Relaxed structures: amorphous In66Ga19Sn15 oxide

A learned potential made each cell by melting and quenching, and DFT then relaxed it at 0 K.

A cell of the glass, with its volume free (Ga7In25O60Sn6), relaxed in r2SCAN+rVV10:
98
Lattice="10.8831 0 0 0 10.8831 0 0 0 10.8831" pbc="T T T"
In 2.819 6.345 0.033
O 7.837 9.574 0.016
In 10.543 4.163 0.119
Sn 7.481 5.237 0.08
In 1.026 0.864 0.182
O 5.474 2.192 0.286
O 4.771 10.253 0.329
O 2.847 1.999 0.379
Sn 6.141 8.701 0.635
O 1.451 7.987 0.739
In 7.479 1.869 0.816
O 6.702 6.791 1.045
O 3.971 4.797 1.081
O 1.234 5.3 1.07
O 4.229 7.633 1.081
Ga 9.388 9.794 1.136
O 9.353 5.612 1.216
O 0.412 2.625 1.344
Sn 4.357 1.012 1.463
O 0.275 10.431 1.621
O 8.597 0.475 1.867
In 2.393 3.658 1.905
In 0.102 6.892 2.047
O 6.68 4.332 2.055
In 5.198 6.06 2.349
In 2.93 8.647 2.349
O 9.472 8.439 2.436
O 6.239 9.181 2.578
O 6.148 1.448 2.654
O 3.256 10.659 2.706
O 3.651 2.3 2.987
In 8.475 4.928 3.035
Ga 10.836 2.542 3.155
O 9.148 3.065 3.549
O 1.134 3.976 3.536
O 1.292 8.1 3.509
In 7.29 10.777 3.501
In 5.538 3.194 3.632
In 0.251 10.138 3.657
O 4.119 7.428 3.799
O 0.945 1.209 3.858
O 10.033 6.145 3.95
O 7.328 6.516 3.906
O 4.468 4.907 4.031
Ga 8.893 7.732 4.112
Ga 2.767 0.868 4.228
In 5.654 8.527 4.618
O 8.879 0.6 4.701
O 7.678 8.922 4.919
O 5.544 10.562 4.897
O 7.011 3.953 5.062
O 10.198 8.883 5.092
In 0.595 4.757 5.273
Ga 3.898 6.109 5.33
O 1.964 10.249 5.287
O 3.639 1.783 5.622
In 8.561 2.523 5.6
Ga 6.981 5.736 5.593
In 1.167 8.157 5.739
O 10.603 3.028 6.044
O 5.532 6.758 6.138
In 8.896 10.081 6.223
O 2.644 4.584 6.34
O 2.845 7.194 6.355
In 5.209 0.74 6.628
O 0.275 6.222 6.629
O 7.041 1.589 6.787
O 8.17 6.467 6.789
Ga 3.1 2.928 7.019
In 1.898 10.793 7.376
O 9.773 0.592 7.528
O 0.725 9.1 7.624
O 3.953 10.376 7.626
O 8.723 3.568 7.704
O 1.675 1.939 7.782
Sn 10.549 2.444 8.036
In 2.007 6.031 7.964
O 8.015 9.408 7.955
O 4.615 2.607 8.085
In 9.669 5.644 8.105
In 7.087 7.551 8.252
In 6.916 2.845 8.499
O 0.138 4.159 8.971
O 2.785 7.718 9.24
O 0.315 6.695 9.271
Sn 8.829 10.735 9.268
O 2.96 4.892 9.378
In 3.975 9.453 9.433
O 8.274 6.362 9.505
O 5.674 8.229 9.547
O 6.152 4.472 9.615
Sn 0.904 8.564 9.626
O 7.421 1.165 9.653
O 1.995 10.356 9.729
O 10.306 1.466 9.847
In 4.28 3.496 10.091
O 10.187 9.6 10.226
O 8.498 3.493 10.853

A cell of the glass, with its volume free (Ga7In25O60Sn6), relaxed in r2SCAN+rVV10:
98
Lattice="10.8711 0 0 0 10.8711 0 0 0 10.8711" pbc="T T T"
In 6.19 8.849 0.126
O 1.388 9.363 0.127
O 4.548 0.961 0.223
O 2.972 3.661 0.21
O 3.582 6.611 0.264
O 7.935 4.386 0.418
Sn 0.158 7.871 0.744
O 6.705 7 0.857
Sn 8.884 0.264 0.984
O 4.13 9.08 1.024
O 7.431 1.573 1.175
In 1.188 0.282 1.629
O 9.593 6.747 1.627
O 5.259 4.551 1.786
O 9.769 9.453 1.821
Ga 3.48 7.531 1.903
O 10.282 1.34 2.028
In 4.862 0.008 2.117
In 7.008 3.475 2.147
O 6.663 9.637 2.09
In 3.594 3.283 2.17
O 1.664 7.405 2.299
O 2.668 1.39 2.643
O 5.294 1.992 2.787
In 6.883 7.643 2.893
Ga 9.42 5.747 3.128
O 10.754 4.516 3.444
O 7.627 5.761 3.445
O 4.665 7.263 3.417
O 1.1 9.996 3.379
O 2.879 4.722 3.495
O 8.291 3.172 3.726
Sn 10.087 9.343 3.803
In 10.175 2.428 3.87
In 1.28 6.029 3.891
O 4.255 10.208 3.974
O 10.236 7.174 4.207
In 2.44 0.299 4.515
O 8.145 8.64 4.457
O 9.468 0.341 4.601
In 4.48 5.382 4.611
O 5.864 3.939 4.722
In 5.284 1.972 4.817
O 0.858 1.692 5.236
In 4.055 8.462 5.191
In 7.805 4.359 5.427
O 2.325 6.843 5.534
O 6.94 1.194 5.652
O 10.581 9.229 5.747
In 7.402 10.063 5.803
O 3.618 1.444 5.929
Ga 9.062 7.435 5.959
O 9.7 3.774 6.231
O 7.648 6.263 6.218
O 2.597 9.685 6.174
O 3.541 4.222 6.349
O 4.753 6.689 6.337
Sn 10.533 0.315 6.401
O 5.516 9.371 6.446
In 1.967 2.766 6.88
O 10.483 6.724 6.927
In 1.161 8.174 6.911
Ga 3.153 5.918 7.216
O 8.725 0.245 7.291
O 6.906 3.542 7.305
O 8.083 8.558 7.297
Ga 7.437 1.659 7.428
In 4.176 10.794 7.417
Ga 10.411 4.955 7.485
In 6.341 7.305 7.637
O 0.709 1.296 7.817
O 1.347 4.57 7.891
In 4.859 3.49 7.951
O 0.124 9.621 8.108
O 5.791 1.036 8.164
O 2.4 7.271 8.332
O 3.308 2.194 8.48
O 4.025 5.24 8.831
In 8.981 9.605 8.912
O 9.427 4.948 9.036
O 2.926 10.274 8.971
O 8.153 2.045 9.146
O 6.856 5.916 9.223
O 5.298 8.405 9.175
Sn 7.727 3.975 9.267
Sn 1.017 10.851 9.389
O 5.79 3.415 9.884
In 2.154 5.236 9.925
In 3.284 8.433 9.888
O 10.044 0.103 10.242
In 6.388 1.327 10.204
O 9.456 8.105 10.243
Ga 3.236 2.001 10.301
O 7.509 10.319 10.344
O 0.591 6.254 10.587
O 1.604 1.295 10.738
In 8.655 6.268 10.67
In 5.362 5.442 10.759

A cell of the glass, with its volume free (Ga7In25O60Sn6), relaxed in r2SCAN+rVV10:
98
Lattice="10.9066 0 0 0 10.9066 0 0 0 10.9066" pbc="T T T"
O 0.522 0.867 0.034
O 4.477 8.881 0.169
O 2.405 3.186 0.262
O 7.478 4.063 0.388
O 7.197 6.916 0.548
O 8.617 1.455 0.659
In 2.977 7.616 0.912
O 1.586 9.194 0.919
O 9.022 9.286 0.883
O 10.819 4.062 0.962
In 5.996 5.213 1.21
Ga 4.186 10.339 1.314
O 10.292 7.092 1.35
In 7.512 10.714 1.406
O 1.905 5.809 1.495
In 1.209 2.117 1.587
In 8.894 3.285 1.647
O 5.56 0.561 1.867
O 4.399 6.441 1.873
O 4.644 3.859 2.045
In 10.739 9.042 2.005
Ga 0.085 5.586 2.185
Sn 8.319 7.225 2.152
O 2.743 0.585 2.352
Ga 3.217 4.954 2.613
O 6.915 8.763 2.69
In 4.221 2.016 2.776
O 9.156 5.331 2.77
O 3.811 9.029 2.753
O 10.512 2.386 2.977
O 2.304 3.247 3.133
O 8.357 0.293 3.338
O 7.629 3.232 3.284
O 6.806 6.083 3.287
In 5.207 7.559 3.477
O 0.192 10.347 3.603
O 9.405 8.182 3.66
O 0.804 5.316 3.872
In 2.304 10.02 3.881
Ga 10.018 0.949 4.09
O 1.479 8.044 4.212
O 3.788 5.689 4.347
Sn 0.717 3.413 4.529
Sn 8.119 4.867 4.493
In 7.771 9.443 4.516
In 7 1.752 4.584
O 4.861 2.212 4.711
O 0.632 1.558 5.311
Sn 10.721 8.493 5.273
In 1.958 6.263 5.423
O 5.849 8.232 5.442
In 4.658 4.072 5.496
O 9.835 4.06 5.457
O 3.501 10.311 5.499
O 6.554 10.854 5.457
O 8.908 1.367 5.648
O 6.954 3.644 5.75
O 2.12 4.076 5.929
O 8.209 6.372 5.867
O 9.172 9.455 6.056
Ga 5.176 9.88 6.068
O 0.101 6.885 6.387
O 0.908 9.853 6.412
In 10.252 0.247 6.91
In 8.725 3.05 6.989
In 6.574 6.859 7.012
O 5.133 5.218 7.099
O 2.612 6.908 7.329
In 2.672 10.593 7.371
In 1.255 3.317 7.649
In 9.602 6.185 7.817
O 4.849 10.478 7.792
O 10.448 2.142 8
O 2.37 1.562 8.21
O 8.176 4.706 8.15
O 5.103 7.591 8.357
O 7.795 1.944 8.622
Sn 3.948 5.92 8.594
O 7.875 7.574 8.595
Ga 1.456 7.709 8.575
O 0.231 4.836 8.658
O 2.939 4.123 8.802
O 9.755 10.515 8.822
In 6.297 0.522 8.887
O 1.961 9.467 8.967
O 10.636 7.536 9.125
O 5.339 2.295 9.449
In 6.776 3.871 9.391
In 9.103 8.826 9.727
In 9.641 1.385 9.824
Sn 3.425 2.305 9.752
O 2.478 6.697 9.912
O 5.291 5.305 10.005
In 6.123 8.061 10.077
O 7.036 10.015 10.199
In 1.309 4.904 10.439
Ga 1.757 10.479 10.487
O 3.412 0.456 10.661

A cell of the glass, with its volume free (Ga7In25O60Sn6), relaxed in r2SCAN+rVV10:
98
Lattice="10.8183 0 0 0 10.8183 0 0 0 10.8183" pbc="T T T"
O 10.525 1.575 0.01
In 6.007 3.368 0.102
O 4.411 4.846 0.077
In 7.03 8.87 0.351
O 6.115 10.711 0.359
O 4.933 7.88 0.457
O 9.118 9.832 0.541
In 0.627 5.607 0.75
Ga 1.759 0.413 1.002
O 9.53 4.555 0.963
O 1.854 7.391 0.964
O 4.709 2.107 1.105
O 7.821 2.286 1.105
Sn 0.176 8.575 1.094
O 3.53 10.51 1.105
In 2.97 3.357 1.306
In 8.429 6.401 1.551
O 6.836 4.808 1.665
In 5.159 6.088 1.715
In 3.31 8.585 1.878
In 8.917 0.584 1.999
O 1.841 1.787 2.172
In 5.315 0.331 2.325
O 1.501 4.543 2.325
O 10.324 7.112 2.336
O 7.233 7.971 2.352
O 1.426 9.711 2.399
Sn 8.417 3.633 2.557
O 4.265 4.338 2.847
O 7.226 0.128 3.135
O 9.738 2.214 3.094
O 3.777 6.946 3.099
O 9.809 9.816 3.157
O 8.881 5.323 3.522
O 4.46 9.615 3.594
O 4.739 1.497 3.933
In 0.827 2.339 3.852
Ga 5.231 3.248 3.944
In 2.53 5.291 3.962
O 7.115 3.265 4.127
In 7.954 9.234 4.072
Ga 0.593 9.763 4.112
Ga 10.466 6.845 4.232
O 2.381 3.293 4.762
In 4.653 7.937 4.843
O 0.989 8.081 4.846
O 5.824 6.235 4.941
O 0.464 5.361 4.982
O 8.903 7.569 5.002
O 0.784 0.525 5.074
In 7.783 5.864 5.172
In 5.218 0.14 5.418
O 6.342 9.138 5.624
O 4.942 3.525 5.747
O 3.276 6.116 5.758
Ga 7.576 2.871 5.947
O 9.467 2.781 6.035
O 8.852 10.145 5.962
O 3.473 8.787 6.447
O 6.714 1.323 6.456
Sn 3.23 2.85 6.531
In 10.056 0.836 6.554
O 3.637 0.903 6.687
O 7.369 4.566 6.738
In 10.702 4.427 6.842
In 5.12 5.35 6.767
Sn 2.07 7.311 6.813
In 7.935 8.717 7.191
O 1.409 2.997 7.263
O 8.921 6.852 7.61
In 2.347 10.327 7.6
O 0.696 6.152 7.718
O 1.053 8.708 7.801
O 3.863 4.136 8.026
O 5.98 6.784 7.996
O 0.575 0.63 8.198
In 6.808 0.671 8.43
O 3.21 6.834 8.626
Ga 10.475 7.562 8.583
O 9.426 9.16 8.687
O 6.595 9.424 8.73
O 8.745 1.194 8.809
O 10.238 3.899 8.838
In 7.653 5.809 8.825
In 4.775 8.159 9.077
O 3.793 10.01 9.075
O 5.431 1.915 9.269
In 1.053 2.606 9.282
Ga 3.255 5.182 9.433
O 7.336 3.943 9.506
Sn 10.084 10.721 9.68
In 9.032 3.007 10.232
Sn 4.344 0.647 10.333
O 2.519 1.575 10.347
O 1.859 4.333 10.357
O 10.429 7.165 10.439
O 7.577 6.971 10.553
O 0.916 9.988 10.655

A cell of the glass, with its volume free (Ga8In26O63Sn6), relaxed in r2SCAN+rVV10:
103
Lattice="10.9985 0 0 0 10.9985 0 0 0 10.9985" pbc="T T T"
O 6.118 2.461 0.045
Ga 0.34 5.75 0.242
In 4.575 0.975 0.345
O 6.888 8.329 0.48
In 5.159 6.057 0.562
O 4.181 7.919 0.985
In 7.644 1.407 1.079
O 0.383 1.632 1.073
In 8.335 4.948 1.133
In 2.277 8.738 1.135
In 8.812 8.272 1.361
Ga 10.81 10.889 1.482
O 9 3.059 1.55
O 0.896 4.558 1.658
In 2.807 3.409 1.839
O 9.89 6.451 1.763
O 9.114 10.296 1.834
O 6.021 10.971 1.822
O 6.689 5.826 1.991
In 5.701 8.864 2.135
O 4.265 4.779 2.237
O 3.805 1.539 2.264
O 1.288 10.171 2.275
Sn 10.725 2.679 2.592
O 1.936 7.411 2.794
O 7.528 1.642 3.194
O 7.743 8.422 3.239
In 0.494 5.988 3.27
O 1.611 2.505 3.437
O 5.146 7.286 3.526
O 3.933 9.665 3.493
O 10.282 0.912 3.618
In 5.393 1.391 3.618
In 2.216 0.345 3.743
Sn 5.578 5.286 3.684
Ga 3.411 7.837 3.75
In 8.304 10.707 3.745
O 10.223 3.873 4.117
O 7.587 5.185 4.229
Ga 8.263 6.938 4.241
In 8.195 3.199 4.543
O 5.843 3.284 4.517
O 1.919 5.146 4.63
O 10.111 6.759 4.555
O 6.438 0.147 5.115
O 3.763 1.002 5.101
O 1.179 10.018 5.205
In 1.031 3.441 5.397
O 9.016 9.811 5.429
O 4.609 5.533 5.487
In 4.749 9.888 5.454
O 3.248 7.901 5.609
In 10.531 0.243 5.829
O 8.698 1.765 5.984
Ga 2.65 6.116 6.015
O 1.142 1.552 6.09
O 8.101 6.996 6.067
O 5.991 8.518 6.274
In 5.035 3.702 6.469
Ga 1.827 8.889 6.49
Sn 10.15 6.441 6.563
O 1.057 7.125 6.582
Ga 7.164 0.986 6.706
Ga 2.812 1.185 6.841
O 0.072 4.533 6.872
Sn 7.95 8.836 6.863
O 3.376 10.217 6.949
O 3.141 3.079 7.151
O 6.049 2.177 7.533
In 5.332 6.882 7.473
O 3.265 5.774 7.709
O 9.735 8.101 7.688
O 5.93 4.914 7.924
O 7.631 10.594 7.853
O 10.548 10.75 7.868
O 9.069 5.445 7.974
O 1.785 8.853 8.473
O 7.028 7.97 8.56
O 2.765 0.856 8.686
Sn 10.341 4.079 8.771
O 4.282 8.083 8.948
O 8.667 2.881 8.972
Sn 3.563 9.976 8.996
In 9.533 0.994 9.101
O 0.259 2.352 9.128
In 2.877 3.896 9.097
In 6.697 3.464 9.247
In 10.824 9.075 9.189
In 2.542 6.899 9.318
O 1.094 5.041 9.532
In 8.305 6.624 9.458
O 5.257 10.805 9.699
In 6.975 9.682 9.858
In 1.492 1.13 10.313
O 6.985 5.286 10.45
O 3.666 5.383 10.354
O 9.328 8.206 10.357
O 8.183 0.283 10.469
O 9.736 5.136 10.508
O 0.022 10.603 10.597
O 2.994 2.592 10.836
O 1.147 7.431 10.863
O 2.896 10.432 10.925
